Relaxed surfaces of VPdKO4 (P4/n)

Miller indices refer to the conventional cell with roughly a = 6.0 Å, c = 6.3 Å. A slab's termination, or an adsorbate's site, needn't be the most stable one. Unless it was free, the lattice is the bulk crystal's, which may come from another functional.

A (001) slab (4 K, 16 O, 4 Pd and 4 V atoms), relaxed in r2SCAN+rVV10:
28
Lattice="6.1256 0 0 0 6.1256 0 0 0 26.051" pbc="T T F"
K 1.531 1.531 7.892
O 5.241 0.349 8.837
O 3.948 2.713 8.837
O 0.349 3.948 8.837
Pd 4.594 4.594 8.838
O 2.713 5.241 8.837
V 4.594 1.531 9.911
V 1.531 4.594 9.911
O 3.407 0.89 10.983
Pd 1.531 1.531 10.952
O 5.781 2.173 10.983
O 2.173 3.407 10.983
O 0.89 5.781 10.983
K 4.594 4.594 12.008
K 1.531 1.531 14.043
O 5.236 0.344 15.068
O 3.952 2.718 15.068
O 0.344 3.952 15.068
Pd 4.594 4.594 15.099
O 2.718 5.236 15.068
V 4.594 1.531 16.14
V 1.531 4.594 16.14
O 3.412 0.885 17.214
Pd 1.531 1.531 17.213
O 5.776 2.178 17.214
O 2.178 3.412 17.214
O 0.885 5.776 17.214
K 4.594 4.594 18.159
